Relaxed surfaces of Ti5Si4 (P41212)

Miller indices refer to the conventional cell with roughly a = 6.6 Å, c = 12.1 Å. A slab's termination, or an adsorbate's site, needn't be the most stable one. Unless it was free, the lattice is the bulk crystal's, which may come from another functional.

A (110) slab (48 Si and 60 Ti atoms), relaxed in PBEsol:
108
Lattice="9.3926 0 0 0 12.0816 0 0 0 27.3564" pbc="T T F"
Si 3.54 3.822 7.201
Si 8.888 4.048 7.235
Si 0.505 8.034 7.235
Si 5.852 8.259 7.201
Ti 4.696 6.041 7.448
Ti 6.257 3.471 7.685
Ti 1.585 5.635 7.676
Ti 7.808 6.446 7.676
Ti 3.135 8.611 7.685
Si 1.585 0.724 7.889
Si 7.808 11.358 7.889
Ti 8.686 1.641 8.159
Ti 0.706 10.441 8.159
Ti 3.959 1.573 8.283
Ti 5.434 10.509 8.283
Si 6.325 0.935 8.656
Si 3.068 11.147 8.656
Ti 1.602 3.035 8.874
Ti 7.79 9.046 8.874
Si 6.299 5.187 9.415
Si 3.094 6.894 9.415
Ti 3.97 4.511 9.648
Ti 5.422 7.571 9.648
Ti 8.718 4.535 9.707
Ti 0.674 7.547 9.707
Si 1.621 5.22 10.273
Si 7.771 6.862 10.273
Ti 4.696 0 10.541
Ti 1.613 0.358 10.615
Si 9.088 2.093 10.562
Si 3.438 2.236 10.592
Ti 6.288 2.657 10.61
Ti 3.104 9.425 10.61
Si 5.955 9.846 10.592
Si 0.304 9.989 10.562
Ti 7.779 11.724 10.615
Si 4.38 3.958 12.048
Si 5.012 8.124 12.048
Ti 1.584 3.376 12.083
Si 8.172 3.795 12.06
Ti 6.318 5.668 12.123
Ti 0 6.041 12.108
Ti 3.075 6.414 12.123
Si 1.221 8.286 12.06
Ti 7.809 8.705 12.083
Si 6.304 0.774 12.447
Si 3.089 11.307 12.447
Ti 4.006 1.551 12.949
Ti 5.387 10.53 12.949
Ti 8.667 1.477 12.973
Ti 0.726 10.604 12.973
Si 1.628 0.936 13.358
Si 7.764 11.145 13.358
Ti 6.286 3.02 13.678
Ti 3.106 9.061 13.678
Si 1.628 5.105 13.999
Si 7.764 6.977 13.999
Ti 4.006 4.49 14.408
Ti 8.667 4.563 14.383
Ti 0.726 7.518 14.383
Ti 5.387 7.592 14.408
Si 6.304 5.267 14.909
Si 3.089 6.815 14.909
Ti 0 0 15.248
Ti 6.318 0.373 15.234
Ti 3.075 11.709 15.234
Si 4.38 2.083 15.308
Si 8.172 2.245 15.297
Ti 1.584 2.665 15.273
Ti 7.809 9.417 15.273
Si 1.221 9.836 15.297
Si 5.012 9.999 15.308
Ti 6.288 3.384 16.746
Ti 1.613 5.683 16.742
Ti 7.779 6.398 16.742
Ti 3.104 8.698 16.746
Si 3.438 3.805 16.764
Si 9.088 3.948 16.795
Ti 4.696 6.041 16.815
Si 0.304 8.133 16.795
Si 5.955 8.277 16.764
Si 1.621 0.821 17.083
Si 7.771 11.261 17.083
Ti 8.718 1.506 17.65
Ti 0.674 10.575 17.65
Ti 3.97 1.53 17.708
Ti 5.422 10.551 17.708
Si 6.299 0.853 17.942
Si 3.094 11.228 17.942
Ti 1.602 3.006 18.482
Ti 7.79 9.076 18.482
Si 6.325 5.106 18.7
Si 3.068 6.976 18.7
Ti 3.959 4.468 19.073
Ti 5.434 7.613 19.073
Ti 8.686 4.4 19.197
Ti 0.706 7.681 19.197
Si 1.585 5.317 19.468
Si 7.808 6.765 19.468
Ti 1.585 0.405 19.68
Ti 6.257 2.57 19.671
Ti 3.135 9.512 19.671
Ti 7.808 11.676 19.68
Ti 4.696 0 19.908
Si 8.888 1.993 20.121
Si 0.505 10.089 20.121
Si 3.54 2.219 20.155
Si 5.852 9.863 20.155

A (110) slab (48 Si and 60 Ti atoms), relaxed in PBEsol:
108
Lattice="9.3926 0 0 0 12.0816 0 0 0 28.7889" pbc="T T F"
Ti 7.867 9.189 7.533
Si 6.412 4.927 7.816
Si 3.065 7.144 7.826
Ti 4.028 4.731 8.037
Ti 8.83 4.468 8.103
Ti 5.429 7.346 8.076
Ti 0.67 7.598 8.116
Si 7.779 6.811 8.524
Si 1.697 5.325 8.623
Si 8.89 1.979 8.825
Si 3.549 2.283 8.755
Si 5.818 9.822 8.759
Si 0.473 10.102 8.775
Ti 4.68 0.021 8.964
Ti 3.123 9.44 9.149
Ti 6.263 2.623 9.152
Ti 1.617 0.508 9.263
Ti 7.772 11.57 9.264
Ti 1.551 3.343 10.345
Si 8.203 3.759 10.412
Si 4.349 3.973 10.389
Ti 0.001 6.036 10.422
Si 5.051 8.109 10.415
Si 1.195 8.308 10.437
Ti 7.822 8.732 10.36
Ti 6.332 5.655 10.478
Ti 3.092 6.437 10.524
Si 6.265 0.739 10.879
Si 3.112 11.344 10.878
Ti 8.652 1.447 11.341
Ti 3.977 1.611 11.262
Ti 5.398 10.481 11.272
Ti 0.731 10.629 11.335
Si 1.623 0.945 11.817
Si 7.761 11.124 11.811
Ti 6.281 3.017 12.035
Ti 3.111 9.057 12.047
Si 1.629 5.074 12.328
Si 7.769 6.988 12.325
Ti 8.67 4.561 12.722
Ti 0.729 7.495 12.74
Ti 4.008 4.484 12.768
Ti 5.384 7.58 12.781
Si 6.321 5.263 13.247
Si 3.077 6.803 13.256
Ti 6.313 0.372 13.668
Si 4.374 2.07 13.657
Si 8.169 2.244 13.656
Ti 1.589 2.651 13.708
Ti 7.808 9.418 13.7
Si 1.212 9.826 13.657
Si 5.023 9.999 13.665
Ti 3.077 11.69 13.658
Ti 9.387 12.075 13.664
Ti 6.281 3.377 15.089
Si 3.484 3.786 15.132
Si 9.066 3.958 15.124
Ti 1.62 5.65 15.131
Ti 4.702 6.035 15.125
Ti 7.776 6.412 15.121
Si 0.323 8.111 15.132
Si 5.92 8.285 15.133
Ti 3.107 8.691 15.081
Si 1.619 0.762 15.533
Si 7.768 11.304 15.542
Ti 3.967 1.454 16.049
Ti 8.705 1.539 16.008
Ti 0.689 10.525 16.021
Ti 5.419 10.602 16.067
Si 6.32 0.947 16.464
Si 3.067 11.115 16.461
Ti 1.585 3.016 16.742
Ti 7.807 9.058 16.754
Si 6.328 5.083 16.978
Si 3.073 6.985 16.972
Ti 5.437 7.488 17.448
Ti 8.691 4.44 17.517
Ti 3.965 4.588 17.454
Ti 0.72 7.652 17.527
Si 1.584 5.303 17.911
Si 7.824 6.78 17.91
Ti 1.604 0.397 18.265
Ti 7.757 11.696 18.311
Si 9.038 2.069 18.374
Si 3.501 2.267 18.352
Ti 6.267 2.691 18.429
Ti 3.145 9.384 18.444
Si 5.885 9.8 18.377
Si 0.347 10.014 18.4
Ti 4.696 12.077 18.367
Ti 6.317 5.529 19.525
Ti 3.079 6.548 19.526
Ti 1.573 3.399 19.64
Ti 7.826 8.663 19.637
Ti 0.017 6.062 19.825
Si 8.271 3.782 20.03
Si 4.223 4.062 20.014
Si 5.199 8.02 19.964
Si 1.147 8.324 20.034
Si 2.999 11.366 20.166
Si 6.31 0.77 20.265
Ti 8.66 1.305 20.713
Ti 4.027 1.558 20.673
Ti 5.259 10.509 20.686
Ti 0.669 10.772 20.752
Si 1.631 1.103 20.963
Si 7.677 10.968 20.973
Ti 6.222 3.149 21.256

A (101) slab (32 Si and 40 Ti atoms), relaxed in PBEsol:
72
Lattice="6.6416 0 0 0 13.7868 0 0 0 26.3066" pbc="T T F"
Si 5.557 3.296 7.406
Si 4.089 13.465 7.442
Ti 6.294 0.964 7.939
Si 2.105 6.32 7.964
Ti 3.501 2.036 8.084
Si 5.427 9.359 8.44
Ti 1.073 4.085 8.522
Ti 4.276 5.096 8.702
Ti 5.662 11.959 8.784
Ti 1.165 9.961 8.983
Ti 6.607 7.215 9.083
Ti 3.322 8.095 9.25
Ti 2.284 12.861 9.422
Si 3.653 10.6 9.466
Si 1.434 1.708 9.623
Si 4.546 0.3 9.677
Ti 5.514 2.646 10.002
Si 3.076 3.448 10.175
Si 6.291 5.038 10.369
Ti 2.18 5.796 10.583
Si 4.647 6.732 10.805
Si 0.33 11.559 10.829
Si 1.4 8.206 10.883
Ti 6.609 0.319 11.071
Ti 5.642 9.326 11.162
Ti 4.459 12.152 11.402
Ti 1.027 3.396 11.647
Ti 3.332 1.283 11.719
Ti 2.384 10.369 11.659
Si 1.949 12.903 12.049
Ti 4.345 4.419 12.242
Ti 0.032 6.623 12.31
Si 5.715 2.259 12.605
Ti 3.309 7.546 12.822
Si 1.99 5.282 13.089
Si 0.966 8.909 13.134
Si 4.286 10.113 13.172
Si 5.311 13.74 13.218
Ti 6.63 11.476 13.484
Si 2.394 2.976 13.701
Ti 3.353 12.399 13.997
Ti 1.025 0.816 14.064
Si 5.27 6.119 14.258
Ti 0.011 3.953 14.587
Ti 5.705 8.653 14.648
Ti 4.347 1.839 14.66
Ti 1.139 6.871 14.905
Ti 2.321 9.697 15.145
Ti 3.288 4.916 15.236
Si 4.721 10.816 15.424
Si 3.65 7.463 15.478
Si 1.327 12.29 15.502
Ti 5.501 13.226 15.724
Si 2.97 0.197 15.938
Si 6.397 1.787 16.132
Ti 2.193 2.589 16.304
Si 1.225 4.935 16.63
Si 4.754 3.527 16.683
Si 0.333 8.422 16.84
Ti 5.605 6.162 16.885
Ti 0.001 10.927 17.056
Ti 3.286 11.807 17.224
Ti 4.486 9.061 17.324
Ti 2.341 7.063 17.523
Ti 0.956 0.14 17.604
Ti 4.394 1.15 17.785
Si 2.106 9.663 17.867
Ti 0.18 3.2 18.222
Si 5.426 12.702 18.343
Ti 2.973 4.271 18.368
Si 2.236 1.94 18.901
Si 0.768 5.557 18.864

A (100) slab (32 Si and 40 Ti atoms), relaxed in PBEsol:
72
Lattice="6.6416 0 0 0 12.0816 0 0 0 28.5565" pbc="T T F"
Si 4.358 3.815 7.309
Ti 5.675 1.68 7.666
Ti 2.223 2.578 7.978
Ti 6.481 4.508 8.516
Si 5.436 11.233 8.544
Ti 1.144 12.079 8.722
Si 3.668 0.694 8.894
Ti 3.581 5.649 8.936
Si 5.993 6.958 9.078
Si 2.139 8.127 9.549
Si 0.278 2.228 9.673
Ti 3.291 10.401 9.805
Ti 4.456 3.023 9.855
Si 1.901 4.035 10.044
Ti 6.575 9.506 10.062
Si 5.407 5.268 10.714
Ti 2.346 1.562 10.902
Ti 4.272 7.574 10.899
Ti 5.609 0.399 10.96
Ti 1.08 6.39 11.103
Si 1.364 11.326 11.186
Si 4.642 10.007 11.837
Ti 6.623 3.384 12.042
Ti 3.375 4.493 11.962
Ti 2.159 9.051 12.072
Si 4.254 2.082 12.343
Si 6.303 8.281 12.306
Si 0.956 0.947 12.897
Si 3.048 6.808 12.961
Ti 5.526 6.026 13.181
Ti 0.022 10.623 13.217
Ti 3.287 11.7 13.218
Si 1.397 5.075 13.402
Si 4.652 3.785 14.022
Ti 4.347 8.683 14.227
Ti 5.65 1.456 14.305
Ti 2.295 2.642 14.33
Ti 0.992 7.497 14.252
Si 1.989 9.826 14.535
Si 5.245 11.115 15.155
Ti 6.62 4.582 15.339
Ti 3.355 5.66 15.338
Ti 1.116 12.067 15.376
Si 3.594 0.767 15.596
Si 5.685 6.987 15.66
Si 2.388 8.123 16.214
Si 0.338 2.241 16.25
Ti 4.482 3.01 16.485
Ti 0.018 9.425 16.515
Ti 3.266 10.533 16.594
Si 1.999 3.966 16.719
Si 5.278 5.286 17.371
Ti 5.561 0.349 17.453
Ti 1.033 6.439 17.597
Ti 2.369 1.534 17.658
Ti 4.295 7.603 17.655
Si 1.235 11.309 17.843
Ti 0.067 3.465 18.495
Si 4.74 10.076 18.513
Ti 2.185 9.063 18.701
Ti 3.351 4.36 18.752
Si 6.364 8.268 18.884
Si 4.502 2.086 19.007
Si 0.648 0.917 19.479
Ti 3.061 11.689 19.62
Si 2.974 6.735 19.663
Ti 5.498 6.038 19.834
Si 1.205 5.192 20.012
Ti 0.161 10.549 20.04
Ti 4.419 8.619 20.578
Ti 0.966 7.721 20.89
Si 2.283 9.856 21.248

A (210) slab (64 Si and 80 Ti atoms), relaxed in PBEsol:
144
Lattice="12.0816 0 0 0 14.8511 0 0 0 27.4547" pbc="T T F"
Si 8.436 11.532 7.377
Ti 6.08 12.396 7.839
Si 3.965 13.748 8.045
Ti 9.053 8.995 8.301
Ti 7.367 6.255 8.365
Ti 10.667 11.245 8.371
Si 5.141 5.092 8.525
Si 0.827 10.108 8.612
Ti 8.693 13.874 8.56
Ti 9.454 3.997 8.747
Ti 4.453 7.532 8.684
Ti 1.678 12.57 8.792
Si 8.189 1.69 8.936
Ti 5.716 0.492 9.049
Si 9.94 6.611 9.028
Si 0.8 0.227 9.15
Si 4.962 10.06 9.053
Si 4.113 2.72 9.203
Ti 0.354 5.585 9.231
Si 1.913 7.597 9.251
Si 6.781 8.481 9.356
Si 11.19 13.463 9.403
Ti 7.438 10.899 9.657
Ti 10.547 1.059 9.774
Ti 6.568 3.502 9.933
Ti 11.559 8.398 10.019
Ti 1.67 2.417 10.107
Si 11.426 3.371 10.131
Ti 4.588 12.288 10.11
Ti 3.064 14.828 10.147
Si 6.946 13.258 10.151
Ti 3.328 5.034 10.353
Ti 2.629 9.895 10.413
Si 9.793 10.214 10.417
Si 8.282 5.356 10.459
Ti 5.992 6.414 10.746
Ti 12.076 11.374 10.8
Si 3.734 7.611 11.076
Ti 7.592 0.603 11.196
Ti 8.653 7.966 11.196
Si 2.268 12.53 11.167
Ti 9.101 2.995 11.271
Ti 9.454 12.87 11.312
Ti 10.63 5.469 11.357
Si 5.25 14.378 11.44
Si 0.978 4.467 11.482
Ti 4.525 1.898 11.569
Ti 5.657 9.299 11.691
Ti 1.44 6.867 11.783
Ti 0.368 14.239 11.758
Si 5.106 4.28 12.079
Si 0.736 9.256 12.124
Si 8.087 10.592 12.063
Si 10.022 0.641 12.15
Si 2.086 1.275 12.282
Si 3.986 11.213 12.285
Si 6.834 2.616 12.45
Si 11.114 7.566 12.521
Ti 6.416 12.42 12.738
Ti 11.715 2.509 12.761
Ti 7.49 5.014 12.779
Ti 10.496 9.965 12.817
Ti 4.558 6.416 13.133
Si 6.966 7.378 13.055
Si 11.306 12.296 13.094
Ti 3.361 13.861 13.145
Ti 3.01 8.895 13.229
Ti 2.673 3.931 13.307
Ti 1.572 11.298 13.252
Si 8.283 14.196 13.288
Si 9.84 4.266 13.432
Ti 6.041 0.505 13.684
Ti 0 5.435 13.771
Si 3.799 1.674 14.022
Ti 8.714 2.009 14.147
Si 2.242 6.596 14.167
Ti 7.613 9.494 14.202
Ti 9.051 11.897 14.225
Ti 9.402 6.931 14.309
Ti 10.599 14.376 14.322
Si 5.265 8.496 14.361
Si 0.925 13.414 14.399
Ti 4.455 10.827 14.637
Ti 1.45 0.926 14.675
Ti 5.674 3.431 14.694
Ti 0.375 8.372 14.717
Si 5.074 13.226 14.933
Si 0.793 3.324 15.004
Si 8.126 4.666 15.172
Si 10.027 9.579 15.17
Si 3.981 5.299 15.304
Si 6.777 11.535 15.331
Si 11.147 1.66 15.376
Si 2.046 10.199 15.391
Ti 6.409 6.552 15.697
Ti 7.481 13.924 15.672
Ti 11.698 11.492 15.764
Ti 10.566 4.042 15.885
Si 7.018 1.474 15.972
Si 11.291 6.414 16.015
Ti 4.589 0.472 16.097
Ti 3.413 7.921 16.143
Ti 3.06 2.946 16.184
Ti 1.552 5.337 16.259
Si 8.309 8.262 16.288
Ti 2.612 12.826 16.259
Si 9.775 13.181 16.378
Ti 6.036 9.418 16.654
Ti 12.033 14.377 16.709
Si 2.241 0.584 16.995
Si 3.753 10.577 17.037
Ti 8.67 10.896 17.042
Ti 9.369 0.907 17.101
Si 5.385 2.569 17.324
Ti 7.711 3.524 17.347
Ti 9.105 5.964 17.308
Si 0.905 7.533 17.304
Ti 10.629 8.503 17.345
Ti 5.518 12.393 17.435
Ti 0.527 2.439 17.521
Ti 4.507 4.882 17.681
Ti 1.397 9.893 17.798
Si 5.15 7.329 18.052
Si 0.74 12.311 18.099
Ti 6.395 0.356 18.224
Si 7.954 13.194 18.203
Si 10.153 3.22 18.252
Si 6.84 5.713 18.305
Ti 11.757 5.449 18.405
Si 11.003 10.732 18.401
Si 3.899 14.18 18.427
Si 2.148 4.25 18.518
Ti 3.413 1.944 18.707
Ti 7.719 8.221 18.662
Si 6.867 10.683 18.843
Ti 10.494 13.26 18.77
Si 11.182 0.848 18.93
Ti 2.652 6.917 18.895
Ti 4.626 9.547 19.083
Ti 1.326 14.536 19.089
Ti 3.012 11.797 19.154
Si 10.005 7.044 19.409
Ti 0.039 8.396 19.616
Si 2.395 9.26 20.078

A (302) slab (80 Si and 100 Ti atoms), relaxed in PBEsol:
180
Lattice="6.6416 0 0 0 38.6023 0 0 0 26.2229" pbc="T T F"
Si 5.544 4.178 7.331
Si 2.086 7.262 7.51
Si 5.427 10.4 7.583
Ti 5.624 13.105 7.691
Si 4.082 0.589 7.816
Si 4.279 15.36 8.046
Si 1.707 16.25 8.043
Ti 1.147 11.03 8.092
Ti 6.286 1.929 8.155
Ti 3.495 3.011 8.167
Ti 5.747 17.502 8.161
Si 3.373 17.947 8.193
Ti 1.061 5.106 8.337
Ti 2.229 13.772 8.29
Ti 4.261 6.134 8.388
Si 3.648 11.687 8.431
Ti 6.581 8.316 8.492
Ti 3.324 9.18 8.55
Si 5.577 28.768 9.214
Si 2.132 31.989 9.268
Si 5.434 35.176 9.331
Ti 5.627 37.832 9.331
Ti 6.553 15.315 9.514
Ti 1.219 18.263 9.516
Ti 0.052 21.588 9.626
Si 1.426 2.883 9.731
Si 0.272 12.791 9.73
Ti 1.154 35.883 9.788
Ti 2.286 0.213 9.854
Si 3.946 25.19 9.892
Si 4.537 1.477 9.956
Ti 5.502 3.861 9.986
Si 6.28 6.295 10.044
Si 1.067 23.907 9.975
Si 3.064 4.683 10.058
Ti 4.427 13.521 10.144
Ti 3.485 27.69 10.087
Ti 1.074 29.842 10.136
Ti 2.17 7.07 10.168
Si 1.391 9.5 10.161
Ti 4.286 19.333 10.18
Ti 3.253 22.532 10.215
Ti 6.349 26.491 10.152
Ti 4.302 30.837 10.155
Ti 0 33.097 10.221
Ti 3.308 34.004 10.25
Si 3.647 36.541 10.193
Si 4.631 8.025 10.273
Ti 5.611 10.635 10.303
Ti 3.385 16.327 10.309
Si 1.939 20.377 10.632
Ti 2.366 11.746 10.661
Si 1.882 14.288 10.79
Si 5.844 17.463 10.773
Ti 6.601 1.675 11.333
Ti 5.594 23.982 11.419
Si 0.313 37.71 11.407
Ti 1.013 4.823 11.522
Si 5.232 21.405 11.579
Si 1.409 27.686 11.657
Ti 0.018 8.117 11.777
Si 5.343 15.28 11.761
Si 2.369 18.288 11.752
Ti 5.501 28.654 11.849
Si 6.304 31.099 11.803
Ti 3.319 2.72 11.856
Si 3.066 29.493 11.867
Ti 2.192 31.901 11.909
Si 1.404 34.358 11.87
Ti 4.444 38.368 11.899
Ti 4.335 5.913 11.987
Ti 2.215 25.091 11.984
Si 4.54 26.261 11.967
Si 4.661 32.862 11.96
Ti 5.642 35.517 12.02
Ti 1.084 22.257 12.105
Ti 3.299 9.107 12.173
Si 4.28 11.728 12.191
Si 0.955 10.489 12.319
Si 1.938 0.596 12.447
Ti 6.629 13.09 12.371
Ti 0.017 19.423 12.437
Ti 2.36 36.625 12.384
Ti 1.031 16.253 12.485
Si 5.702 3.802 12.611
Si 1.978 6.883 12.72
Ti 3.359 14.101 12.729
Si 3.582 22.935 12.651
Ti 3.269 20.42 12.836
Ti 4.371 17.376 12.856
Ti 6.59 26.649 13.387
Ti 1.05 29.693 13.367
Si 5.299 1.584 13.503
Ti 0.039 32.968 13.494
Si 2.381 4.664 13.612
Si 0.261 24.134 13.572
Ti 4.352 30.815 13.738
Si 5.259 7.87 13.776
Ti 5.681 10.444 13.839
Ti 3.338 27.646 13.786
Ti 3.308 33.979 13.852
Si 4.276 36.58 13.904
Si 0.959 35.34 14.032
Ti 6.62 37.962 14.05
Ti 4.405 24.812 14.118
Ti 1.015 2.554 14.235
Ti 2.321 11.552 14.203
Ti 5.536 21.978 14.239
Ti 1.124 8.701 14.323
Si 1.34 14.206 14.262
Ti 5.513 15.167 14.314
Si 1.219 20.807 14.256
Ti 3.339 0.349 14.446
Ti 6.639 5.746 14.367
Si 4.724 12.71 14.352
Si 2.983 15.97 14.419
Si 6.386 17.575 14.355
Ti 2.18 18.415 14.374
Si 5.69 28.781 14.47
Si 2.022 31.788 14.462
Si 4.73 19.383 14.565
Si 1.911 25.664 14.644
Ti 4.334 3.643 14.701
Si 3.634 9.358 14.816
Ti 2.273 23.087 14.804
Ti 3.28 6.791 14.89
Si 5.203 32.781 15.433
Si 2.523 29.605 15.45
Si 5.26 26.691 15.591
Ti 5.687 35.323 15.562
Ti 0.064 30.741 15.914
Ti 2.291 36.434 15.919
Si 1.311 0.441 15.95
Si 0.326 10.528 16.03
Ti 6.629 13.065 15.973
Ti 3.321 13.971 16.002
Ti 6.573 24.536 16.008
Ti 0.965 27.736 16.042
Ti 5.491 1.396 16.055
Ti 0.982 16.232 16.068
Ti 4.394 17.227 16.087
Ti 0.165 19.379 16.136
Ti 3.028 20.578 16.071
Ti 1.106 33.547 16.078
Si 4.712 37.569 16.061
Si 2.959 2.171 16.179
Si 6.385 3.783 16.165
Ti 2.181 4.605 16.237
Si 4.388 23.161 16.248
Si 1.217 6.989 16.267
Si 0.625 21.879 16.331
Ti 5.607 8.253 16.368
Ti 4.475 11.186 16.435
Si 4.746 5.584 16.492
Si 3.593 34.278 16.493
Ti 3.373 25.48 16.597
Ti 4.54 28.806 16.707
Ti 3.232 31.754 16.709
Ti 2.307 9.237 16.892
Si 2.114 11.893 16.892
Si 5.452 15.08 16.954
Si 2.256 18.3 17.008
Ti 3.26 0.15 17.73
Ti 0.003 37.889 17.672
Ti 0.941 2.333 17.834
Si 0.327 35.382 17.792
Ti 4.382 3.36 17.886
Ti 5.55 33.296 17.933
Si 0.053 29.122 18.029
Ti 0.174 5.455 18.056
Ti 2.965 6.537 18.068
Ti 2.426 29.567 18.062
Ti 4.468 36.039 18.13
Si 5.028 30.818 18.18
Si 0.958 31.709 18.177
Si 0.761 7.877 18.407
Ti 2.303 33.963 18.532
Si 2.107 36.668 18.64
Si 5.407 1.204 18.713
Si 2.223 4.288 18.892

A (201) slab (64 Si and 80 Ti atoms), relaxed in PBEsol:
144
Lattice="6.6416 0 0 0 25.0594 0 0 0 27.4714" pbc="T T F"
Ti 5.598 1.699 7.4
Si 1.77 4.958 7.524
Ti 5.783 6.137 7.481
Si 3.415 6.704 7.541
Si 4.299 4.02 7.566
Si 5.411 24.041 7.554
Si 2.074 20.847 7.817
Ti 2.246 2.466 7.928
Si 5.53 17.664 8.006
Ti 1.127 24.742 7.993
Si 3.629 0.357 8.267
Ti 3.288 22.91 8.614
Ti 0.089 10.606 8.746
Ti 6.571 22.033 8.662
Ti 1.252 7.115 8.791
Ti 4.247 19.769 8.795
Si 3.935 14.135 8.87
Ti 3.442 16.64 8.943
Ti 1.024 18.778 8.854
Ti 6.58 4.12 9.017
Si 1.117 12.898 9.003
Ti 6.337 15.47 9.067
Ti 3.295 11.486 9.292
Si 0.267 1.605 9.444
Ti 4.313 8.254 9.416
Ti 3.407 5.203 9.743
Ti 4.434 2.365 9.798
Si 1.949 9.349 9.764
Si 5.871 6.391 10.083
Si 1.372 23.395 10.195
Ti 5.597 24.556 10.226
Si 1.894 3.186 10.362
Si 6.251 20.168 10.417
Si 4.604 21.918 10.435
Ti 2.341 0.631 10.468
Ti 5.642 13.046 10.454
Si 1.376 16.749 10.521
Ti 2.142 20.958 10.456
Si 3.02 18.558 10.615
Si 5.288 10.455 10.71
Ti 5.462 17.73 10.653
Si 4.519 15.34 10.885
Si 2.386 7.31 11.015
Ti 2.203 14.165 10.966
Si 5.389 4.274 11.25
Ti 1.13 11.335 11.206
Ti 0.052 8.499 11.65
Si 3.641 12.027 11.69
Ti 1.086 5.299 11.885
Ti 3.298 9.521 11.939
Ti 6.629 22.179 11.937
Si 4.255 0.782 11.986
Ti 6.625 2.12 12.042
Ti 0.976 18.871 12.07
Ti 4.387 6.446 12.153
Ti 3.269 23.197 12.221
Ti 3.395 3.204 12.284
Ti 6.559 15.796 12.283
Si 0.94 24.599 12.251
Ti 4.3 20.016 12.386
Ti 3.3 16.839 12.642
Si 0.241 13.288 12.65
Si 1.948 21.039 13.011
Ti 4.404 13.985 13.084
Si 5.662 18.024 13.299
Si 1.336 9.965 13.404
Ti 5.615 11.132 13.404
Si 1.889 14.859 13.531
Si 6.401 6.757 13.615
Ti 2.232 7.569 13.636
Si 4.726 8.53 13.678
Ti 5.614 24.68 13.719
Si 1.405 3.392 13.793
Ti 5.552 4.352 13.835
Ti 2.293 12.301 13.752
Si 3.081 5.165 13.856
Si 5.209 22.122 13.94
Ti 2.294 0.79 14.067
Si 4.657 1.956 14.068
Si 2.341 18.957 14.173
Ti 1.083 22.996 14.387
Si 5.269 15.942 14.461
Ti 6.621 20.142 14.829
Si 3.562 23.694 14.821
Ti 0.979 16.965 15.085
Ti 0.074 8.717 15.187
Si 4.261 12.382 15.22
Ti 3.238 21.185 15.188
Ti 1.066 5.475 15.318
Ti 6.589 13.784 15.25
Ti 3.304 9.801 15.429
Ti 4.296 18.11 15.402
Ti 6.619 2.401 15.533
Si 0.934 11.139 15.485
Ti 3.308 14.802 15.535
Ti 4.406 6.622 15.587
Ti 3.372 3.422 15.821
Si 0.32 24.954 15.781
Si 2.068 7.648 16.222
Ti 4.451 0.587 16.265
Si 5.707 4.612 16.456
Ti 5.524 22.816 16.506
Si 1.198 21.641 16.586
Si 1.967 1.466 16.762
Ti 2.141 19.251 16.819
Si 6.34 18.423 16.856
Ti 5.662 11.29 17.004
Si 1.283 15.063 17.036
Ti 5.463 16.023 17.016
Si 4.696 20.232 16.951
Ti 2.321 23.935 17.017
Si 5.215 8.735 17.109
Si 2.931 16.813 17.054
Ti 2.276 12.425 17.245
Si 4.693 13.586 17.277
Si 2.55 5.53 17.389
Si 5.27 2.573 17.707
Ti 0.086 6.719 17.729
Ti 1.113 9.557 17.673
Si 3.588 10.317 18.027
Ti 0.992 3.667 18.055
Ti 6.616 0.436 18.179
Ti 3.016 21.511 18.404
Ti 3.259 7.801 18.454
Ti 0.122 20.341 18.528
Si 4.438 24.083 18.469
Ti 4.345 18.203 18.617
Si 0.615 22.846 18.601
Ti 3.41 1.316 18.726
Ti 4.573 4.806 18.681
Ti 0.926 17.212 18.677
Ti 3.25 14.948 18.81
Ti 6.609 14.071 18.857
Si 0.308 11.564 19.205
Ti 5.566 9.455 19.544
Ti 4.448 12.239 19.479
Si 2.21 19.317 19.466
Si 5.395 16.134 19.654
Si 0.094 5.218 19.93
Si 5.091 6.964 19.947
Si 0.978 7.902 19.906
Si 2.09 12.94 19.917
Ti 2.462 5.785 19.99
Ti 2.277 10.223 20.072
